Relaxed crystal structures

CsPdF4 (C2/c), relaxed in r2SCAN:
{"group": "C2/c", "cell": {"a": 13.998, "b": 5.695, "c": 5.654, "beta": 113.23}, "sites": [["Cs", "4e", 0, 0.2354, 0.25], ["Pd", "4c", 0.25, 0.25, 0], ["F", "8f", 0.1015, 0.2856, 0.8453], ["F", "8f", 0.2317, 0.0595, 0.2902]]}

PdF4 (Fdd2), relaxed in r2SCAN:
{"group": "Fdd2", "cell": {"a": 9.156, "b": 9.429, "c": 5.793}, "sites": [["Pd", "8a", 0, 0, 0], ["F", "16b", 0.1354, 0.1587, -0.009], ["F", "16b", 0.1135, 0.9107, 0.2193]]}

YPdF7 (P21), relaxed in r2SCAN:
{"group": "P2_1", "cell": {"a": 5.813, "b": 5.44, "c": 8.003, "beta": 100.86}, "sites": [["Y", "2a", 0.8368, 0.25, 0.8136], ["Pd", "2a", 0.3072, 0.7407, 0.7232], ["F", "2a", 0.0216, 0.9216, 0.7105], ["F", "2a", 0.138, 0.4371, 0.7131], ["F", "2a", 0.4896, 0.0358, 0.7299], ["F", "2a", 0.5856, 0.5589, 0.7197], ["F", "2a", 0.3795, 0.731, 0.967], ["F", "2a", 0.251, 0.7477, 0.4807], ["F", "2a", 0.0527, 0.0669, 0.0242]]}

Pd2SnF12 (R-3), relaxed in r2SCAN:
{"group": "R-3", "cell": {"a": 5.186, "c": 27.026}, "sites": [["Sn", "3a", 0, 0, 0], ["Pd", "6c", 0, 0, 0.2476], ["F", "18f", 0.695, 0.6707, 0.0406], ["F", "18f", 0.6346, 0.0215, 0.1227]]}

PdF4 (R-3), relaxed in r2SCAN:
{"group": "R-3", "cell": {"a": 4.995, "c": 26.936}, "sites": [["Pd", "3a", 0, 0, 0], ["Pd", "6c", 0, 0, 0.2495], ["F", "18f", 0.6762, 0.6735, 0.0398], ["F", "18f", 0.6354, 0.0134, 0.1218]]}

BePdF6 (P21/c), relaxed in r2SCAN:
{"group": "P2_1/n", "cell": {"a": 5.411, "b": 8.587, "c": 8.113, "beta": 90.55}, "sites": [["Pd", "4e", 0.3761, 0.2752, 0.3508], ["Be", "4e", 0.8819, 0.1072, 0.2317], ["F", "4e", 0.1244, 0.1144, 0.3447], ["F", "4e", 0.8827, 0.2338, 0.0968], ["F", "4e", 0.6501, 0.1194, 0.3408], ["F", "4e", 0.88, 0.9399, 0.146], ["F", "4e", 0.1237, 0.4198, 0.3648], ["F", "4e", 0.3742, 0.2813, 0.1229]]}
